Relaxed structures from a DFT study of tBuCOOH adsorbed on amorphous SiO2 with 4.1 F per nm²

They can include metastable forms and reference structures, such as a clean host or a free molecule. Learned potentials proposed many of the starting structures, and made any amorphous part.

A slab (C5F6H16O56Si29), relaxed in r2SCAN+rVV10 with the first 34 atoms held:
112
Lattice="12.0481 0 0 -0.1842 12.0409 0 0 0 31" pbc="T T F"
H 6.495 8.504 5
H 1.397 2.37 5.221
H 5.891 4.253 5.189
H 11.44 11.547 5.236
O 0.269 11.591 5.618
O 0.771 2.226 5.933
O 8.161 3.645 6.092
H 10.633 4.226 6.212
Si 6.606 3.958 6.436
Si 6.571 8.685 6.449
Si 0.771 0.764 6.654
O 7.192 10.182 6.744
H 2.94 4.14 6.884
Si 9.444 3.98 7.027
O 5.941 2.668 7.147
O 7.549 7.546 7.092
O 5.076 8.57 7.086
O 2.237 0.405 7.21
O 6.488 5.182 7.481
O 9.145 0.083 7.704
O 11.695 0.874 7.784
O 9.067 5.368 7.81
O 3.884 10.753 7.875
O 9.703 2.679 7.951
Si 7.654 6.183 7.968
Si 7.948 10.878 8
Si 3.326 0.06 8.346
Si 10.2 1.178 8.301
Si 4.285 9.267 8.312
O 8.806 9.659 8.647
O 2.967 8.441 8.835
O 6.863 11.426 9.101
O 5.329 9.28 9.562
O 2.308 11.819 9.685
Si 3.016 4.303 8.33
O 3.041 5.896 8.486
O 4.473 1.161 8.658
Si 5.36 2.513 8.661
O 4.378 3.741 8.993
O 1.794 3.612 9.139
O 7.308 6.459 9.517
Si 2.849 7.032 9.587
O 6.534 2.626 9.784
O 10.345 1.104 9.902
Si 9.187 9.482 10.219
O 1.393 6.797 10.27
O 11.728 3.293 10.543
O 10.666 10.032 10.476
O 4.113 7.049 10.629
Si 1.297 3.327 10.657
O 9.017 7.965 10.736
Si 7.106 11.495 10.71
O 9.042 3.19 10.755
Si 10.455 2.376 10.909
Si 7.658 7.105 10.947
Si 4.958 8.431 10.946
O 7.959 0.873 11.05
Si 7.611 2.446 10.978
Si 1.997 0.304 11.129
O 8.159 10.356 11.099
O 1.96 1.938 11.196
O 0.304 11.841 11.322
O 6.417 7.997 11.492
O 1.698 4.59 11.626
Si 1.153 6.125 11.732
O 5.86 11.356 11.736
O 3.939 9.351 11.791
Si 11.414 10.625 11.776
O 7.946 5.94 12.026
O 11.683 6.112 12.33
O 0.242 9.373 12.299
O 2.711 11.65 12.283
O 10.723 1.843 12.399
O 7.098 2.808 12.476
H 4.436 5.746 12.469
O 1.898 7.192 12.716
O 10.37 11.26 12.859
Si 3.337 10.301 12.954
Si 1.122 8.498 13.338
Si 10.272 0.711 13.448
O 4.361 5.392 13.371
Si 5.894 11.373 13.38
F 9.195 4.251 13.54
Si 8.527 5.678 13.492
O 8.745 1.042 13.835
Si 7.381 1.909 13.811
O 4.786 7.544 13.792
O 6.193 0.832 13.941
Si 11.272 6.519 13.865
O 9.675 6.732 13.91
O 2.252 9.511 13.874
F 7.11 10.508 13.87
O 4.527 10.757 13.932
C 4.523 6.436 14.207
O 0.027 7.843 14.354
F 7.373 5.731 14.545
F 11.147 0.858 14.744
F 11.658 5.33 14.82
F 7.337 2.859 15.054
H 2.162 5.686 15.243
H 4.027 3.949 15.396
C 4.269 6.098 15.665
H 2.498 7.371 15.714
H 5.669 4.442 15.826
C 2.763 6.327 15.889
C 4.614 4.646 15.994
H 4.823 8.098 16.305
H 6.135 6.92 16.416
C 5.062 7.062 16.546
H 2.517 6.087 16.925
H 4.394 4.46 17.047
H 4.815 6.879 17.593

A slab (C5F6H16O56Si29), relaxed in r2SCAN+rVV10 with the first 34 atoms held:
112
Lattice="12.0481 0 0 -0.1842 12.0409 0 0 0 31" pbc="T T F"
H 6.495 8.504 5
H 1.397 2.37 5.221
H 5.891 4.253 5.189
H 11.44 11.547 5.236
O 0.269 11.591 5.618
O 0.771 2.226 5.933
O 8.161 3.645 6.092
H 10.633 4.226 6.212
Si 6.606 3.958 6.436
Si 6.571 8.685 6.449
Si 0.771 0.764 6.654
O 7.192 10.182 6.744
H 2.94 4.14 6.884
Si 9.444 3.98 7.027
O 5.941 2.668 7.147
O 7.549 7.546 7.092
O 5.076 8.57 7.086
O 2.237 0.405 7.21
O 6.488 5.182 7.481
O 9.145 0.083 7.704
O 11.695 0.874 7.784
O 9.067 5.368 7.81
O 3.884 10.753 7.875
O 9.703 2.679 7.951
Si 7.654 6.183 7.968
Si 7.948 10.878 8
Si 3.326 0.06 8.346
Si 10.2 1.178 8.301
Si 4.285 9.267 8.312
O 8.806 9.659 8.647
O 2.967 8.441 8.835
O 6.863 11.426 9.101
O 5.329 9.28 9.562
O 2.308 11.819 9.685
Si 3.015 4.3 8.326
O 3.021 5.895 8.467
O 4.472 1.163 8.654
Si 5.359 2.514 8.665
O 4.381 3.749 8.991
O 1.793 3.604 9.128
O 7.299 6.452 9.519
Si 2.845 7.025 9.575
O 6.535 2.625 9.79
O 10.349 1.105 9.902
Si 9.174 9.473 10.223
O 1.398 6.795 10.276
O 11.711 3.326 10.523
O 10.654 10.002 10.503
Si 1.282 3.322 10.641
O 4.122 7.038 10.593
O 9.039 3.186 10.75
O 8.996 7.956 10.739
Si 7.097 11.495 10.71
Si 10.458 2.385 10.899
Si 4.963 8.405 10.925
Si 7.612 2.439 10.983
Si 7.652 7.08 10.957
Si 1.984 0.291 11.126
O 7.96 0.865 11.06
O 8.137 10.343 11.099
O 1.885 1.914 11.168
O 0.304 11.796 11.324
O 6.396 7.948 11.524
O 1.707 4.578 11.615
Si 1.177 6.117 11.738
O 5.844 11.364 11.73
Si 11.407 10.599 11.799
O 3.997 9.272 11.881
O 7.956 5.917 12.033
H 4.927 4.666 12.341
O 0.221 9.348 12.348
O 2.708 11.609 12.258
O 10.75 1.849 12.385
O 11.713 6.092 12.354
O 7.133 2.812 12.49
O 4.135 2.59 12.742
O 1.923 7.19 12.717
O 10.369 11.263 12.872
Si 3.343 10.294 12.961
O 4.446 4.761 13.178
Si 10.309 0.726 13.447
Si 1.135 8.476 13.362
Si 5.897 11.376 13.373
C 3.947 3.54 13.467
Si 8.534 5.678 13.508
F 9.203 4.251 13.57
Si 7.415 1.914 13.825
F 7.091 10.459 13.834
O 8.796 1.074 13.865
H 1.205 3.227 13.873
Si 11.287 6.493 13.886
O 9.691 6.733 13.905
O 2.269 9.494 13.887
O 4.524 10.779 13.94
O 6.26 0.807 13.969
H 2.096 1.716 14.136
O 0.069 7.795 14.392
C 1.881 2.701 14.551
H 2.309 5.475 14.626
F 7.375 5.754 14.551
F 11.213 0.872 14.724
C 3.178 3.485 14.78
F 11.632 5.294 14.844
F 7.335 2.874 15.06
C 2.877 4.875 15.337
H 4.274 1.708 15.401
H 1.363 2.573 15.502
H 3.792 5.416 15.575
C 4.057 2.709 15.775
H 5 3.226 15.96
H 2.282 4.777 16.247
H 3.522 2.62 16.723

A slab (C5F6H16O56Si29), relaxed in r2SCAN+rVV10 with the first 34 atoms held:
112
Lattice="12.0481 0 0 -0.1842 12.0409 0 0 0 31" pbc="T T F"
H 6.495 8.504 5
H 1.397 2.37 5.221
H 5.891 4.253 5.189
H 11.44 11.547 5.236
O 0.269 11.591 5.618
O 0.771 2.226 5.933
O 8.161 3.645 6.092
H 10.633 4.226 6.212
Si 6.606 3.958 6.436
Si 6.571 8.685 6.449
Si 0.771 0.764 6.654
O 7.192 10.182 6.744
H 2.94 4.14 6.884
Si 9.444 3.98 7.027
O 5.941 2.668 7.147
O 7.549 7.546 7.092
O 5.076 8.57 7.086
O 2.237 0.405 7.21
O 6.488 5.182 7.481
O 9.145 0.083 7.704
O 11.695 0.874 7.784
O 9.067 5.368 7.81
O 3.884 10.753 7.875
O 9.703 2.679 7.951
Si 7.654 6.183 7.968
Si 7.948 10.878 8
Si 3.326 0.06 8.346
Si 10.2 1.178 8.301
Si 4.285 9.267 8.312
O 8.806 9.659 8.647
O 2.967 8.441 8.835
O 6.863 11.426 9.101
O 5.329 9.28 9.562
O 2.308 11.819 9.685
Si 2.996 4.298 8.328
O 3.003 5.893 8.473
O 4.475 1.159 8.656
Si 5.351 2.518 8.659
O 4.364 3.741 8.988
O 1.771 3.607 9.129
O 7.312 6.459 9.52
Si 2.841 7.027 9.577
O 6.529 2.631 9.782
O 10.344 1.104 9.903
Si 9.183 9.487 10.224
O 1.389 6.831 10.279
O 10.659 10.037 10.505
O 11.736 3.281 10.575
O 4.12 7.037 10.589
Si 1.308 3.319 10.663
O 9.006 7.972 10.742
Si 7.098 11.499 10.708
O 9.04 3.19 10.752
Si 10.453 2.373 10.915
Si 4.967 8.397 10.921
Si 7.606 2.451 10.973
Si 7.665 7.086 10.957
Si 2.005 0.303 11.131
O 7.947 0.876 11.055
O 1.996 1.927 11.141
O 8.146 10.357 11.101
O 0.316 11.834 11.356
O 6.403 7.95 11.522
O 1.724 4.607 11.589
Si 1.171 6.128 11.73
O 5.846 11.356 11.731
Si 11.416 10.624 11.806
O 3.998 9.262 11.878
O 7.99 5.929 12.03
O 11.704 6.104 12.341
O 0.23 9.364 12.34
O 2.741 11.617 12.256
O 10.683 1.835 12.409
O 7.092 2.816 12.472
O 1.919 7.184 12.73
O 10.372 11.261 12.893
Si 3.348 10.284 12.957
H 3.488 4.255 13.296
Si 1.13 8.481 13.357
Si 5.887 11.381 13.373
Si 10.242 0.713 13.459
H 4.134 2.631 13.517
Si 8.537 5.667 13.51
F 9.177 4.226 13.578
Si 7.357 1.92 13.809
O 1.413 2.566 13.831
O 6.169 0.839 13.932
O 8.714 1.041 13.851
Si 11.301 6.484 13.883
O 9.703 6.696 13.941
O 2.266 9.496 13.883
F 7.108 10.519 13.861
O 4.532 10.748 13.943
C 3.982 3.594 14.008
H 4.955 4.02 14.258
O 0.057 7.806 14.384
F 7.36 5.754 14.535
F 11.074 0.867 14.795
F 11.697 5.287 14.825
C 1.813 2.818 14.946
F 7.289 2.868 15.054
H 2.404 5.48 15.234
C 3.16 3.436 15.283
H 0.25 2.155 15.724
H 4.045 1.524 15.844
C 2.92 4.81 15.926
O 1.074 2.562 16.039
H 3.883 5.26 16.178
C 3.894 2.518 16.272
H 4.875 2.941 16.492
H 2.323 4.726 16.834
H 3.339 2.415 17.203

A slab (C5F6H16O56Si29), relaxed in r2SCAN+rVV10 with the first 34 atoms held:
112
Lattice="12.0481 0 0 -0.1842 12.0409 0 0 0 31" pbc="T T F"
H 6.495 8.504 5
H 1.397 2.37 5.221
H 5.891 4.253 5.189
H 11.44 11.547 5.236
O 0.269 11.591 5.618
O 0.771 2.226 5.933
O 8.161 3.645 6.092
H 10.633 4.226 6.212
Si 6.606 3.958 6.436
Si 6.571 8.685 6.449
Si 0.771 0.764 6.654
O 7.192 10.182 6.744
H 2.94 4.14 6.884
Si 9.444 3.98 7.027
O 5.941 2.668 7.147
O 7.549 7.546 7.092
O 5.076 8.57 7.086
O 2.237 0.405 7.21
O 6.488 5.182 7.481
O 9.145 0.083 7.704
O 11.695 0.874 7.784
O 9.067 5.368 7.81
O 3.884 10.753 7.875
O 9.703 2.679 7.951
Si 7.654 6.183 7.968
Si 7.948 10.878 8
Si 3.326 0.06 8.346
Si 10.2 1.178 8.301
Si 4.285 9.267 8.312
O 8.806 9.659 8.647
O 2.967 8.441 8.835
O 6.863 11.426 9.101
O 5.329 9.28 9.562
O 2.308 11.819 9.685
Si 3.006 4.308 8.324
O 3.035 5.904 8.455
O 4.478 1.157 8.655
Si 5.353 2.515 8.659
O 4.363 3.736 8.991
O 1.768 3.648 9.13
O 7.313 6.46 9.519
Si 2.855 7.023 9.572
O 6.531 2.631 9.781
O 10.341 1.1 9.905
Si 9.188 9.487 10.223
O 1.406 6.797 10.271
O 10.664 10.039 10.499
O 11.728 3.282 10.558
O 4.13 7.035 10.588
Si 1.299 3.324 10.651
O 9.012 7.971 10.74
Si 7.1 11.495 10.709
O 9.04 3.184 10.762
Si 10.454 2.369 10.917
Si 4.973 8.397 10.922
Si 7.604 2.447 10.975
Si 7.669 7.088 10.955
Si 2.01 0.307 11.135
O 7.947 0.873 11.053
O 1.99 1.935 11.122
O 8.152 10.356 11.101
O 0.321 11.837 11.352
O 6.41 7.954 11.521
O 1.694 4.585 11.628
Si 1.166 6.123 11.731
O 5.85 11.349 11.734
Si 11.425 10.624 11.798
O 4.004 9.253 11.885
O 7.989 5.926 12.026
O 2.756 11.607 12.239
O 11.693 6.122 12.325
O 0.238 9.362 12.326
O 10.71 1.837 12.412
O 7.086 2.809 12.474
O 1.915 7.18 12.726
O 10.381 11.258 12.888
Si 3.351 10.282 12.957
H 3.492 4.041 13.217
Si 1.131 8.482 13.352
Si 5.893 11.367 13.376
Si 10.252 0.708 13.454
H 4.228 2.467 13.509
Si 8.533 5.667 13.507
F 9.179 4.229 13.576
O 8.722 1.037 13.83
Si 7.363 1.911 13.808
O 6.185 0.822 13.942
O 1.72 1.875 13.924
Si 11.291 6.495 13.87
O 9.693 6.704 13.935
O 2.266 9.495 13.88
F 7.11 10.499 13.861
O 4.535 10.743 13.946
C 4.02 3.439 13.956
H 4.964 3.935 14.189
O 0.051 7.813 14.375
F 7.355 5.749 14.531
F 11.057 0.857 14.806
F 11.69 5.288 14.798
C 1.93 2.511 14.934
F 7.306 2.857 15.055
H 2.304 5.268 15.09
C 3.2 3.29 15.234
H 0.295 2.001 15.678
C 2.87 4.671 15.808
H 4.218 1.473 15.885
O 1.048 2.551 15.947
H 3.8 5.199 16.026
C 3.986 2.468 16.271
H 4.928 2.974 16.489
H 2.286 4.597 16.725
H 3.421 2.364 17.198
